Relaxed structures from a DFT study of the 180° domain wall on (010) in polar orthorhombic (Pca21) Hf0.5Zr0.5O2

They can include metastable forms and reference structures, such as a clean host or a free molecule. Learned potentials proposed many of the starting structures, and made any amorphous part.

The unit cell (Hf0.5Zr0.5O2), relaxed in r2SCAN+rVV10:
{"group": "P2_1", "cell": {"a": 5.039, "b": 5.063, "c": 5.251, "beta": 90.0}, "sites": [["Hf", "2a", 0.2317, 0.4974, 0.968], ["O", "2a", 0.0387, 0.7471, 0.2649], ["O", "2a", 0.0402, 0.2474, 0.2314], ["O", "2a", 0.4257, 0.6324, 0.6321], ["O", "2a", 0.4313, 0.1371, 0.8688], ["Zr", "2a", 0.2336, 0.9986, 0.5315]]}

The unit cell (Hf0.5Zr0.5O2), relaxed in LDA:
{"group": "P2_1", "cell": {"a": 4.996, "b": 5.013, "c": 5.198, "beta": 90.0}, "sites": [["Hf", "2a", 0.2312, 0.4984, 0.9676], ["O", "2a", 0.0398, 0.746, 0.2634], ["O", "2a", 0.0412, 0.2464, 0.2333], ["O", "2a", 0.4247, 0.6327, 0.6318], ["O", "2a", 0.43, 0.137, 0.8691], ["Zr", "2a", 0.233, 0.9993, 0.5321]]}

The unit cell (Hf0.5Zr0.5O2), relaxed in HSE06:
{"group": "P2_1", "cell": {"a": 5.045, "b": 5.072, "c": 5.256, "beta": 90.0}, "sites": [["Hf", "2a", 0.2329, 0.4949, 0.9679], ["O", "2a", 0.0355, 0.7454, 0.2689], ["O", "2a", 0.0369, 0.2457, 0.2291], ["O", "2a", 0.4307, 0.6376, 0.635], ["O", "2a", 0.4342, 0.1404, 0.8652], ["Zr", "2a", 0.2343, 0.996, 0.5313]]}

The unit cell (Hf0.5Zr0.5O2), relaxed in r2SCAN:
{"group": "P2_1", "cell": {"a": 5.051, "b": 5.078, "c": 5.266, "beta": 90.0}, "sites": [["Hf", "2a", 0.2323, 0.4962, 0.968], ["O", "2a", 0.0369, 0.746, 0.2673], ["O", "2a", 0.0386, 0.2463, 0.2292], ["O", "2a", 0.428, 0.6348, 0.6338], ["O", "2a", 0.4337, 0.1393, 0.8672], ["Zr", "2a", 0.2341, 0.9974, 0.5313]]}

The unit cell (Hf0.5Zr0.5O2), relaxed in PBEsol:
{"group": "P2_1", "cell": {"a": 5.034, "b": 5.056, "c": 5.242, "beta": 90.0}, "sites": [["Hf", "2a", 0.2318, 0.4975, 0.9676], ["O", "2a", 0.0386, 0.7457, 0.2655], ["O", "2a", 0.0399, 0.2461, 0.2316], ["O", "2a", 0.4267, 0.6341, 0.6326], ["O", "2a", 0.4313, 0.1379, 0.868], ["Zr", "2a", 0.2334, 0.9987, 0.5319]]}
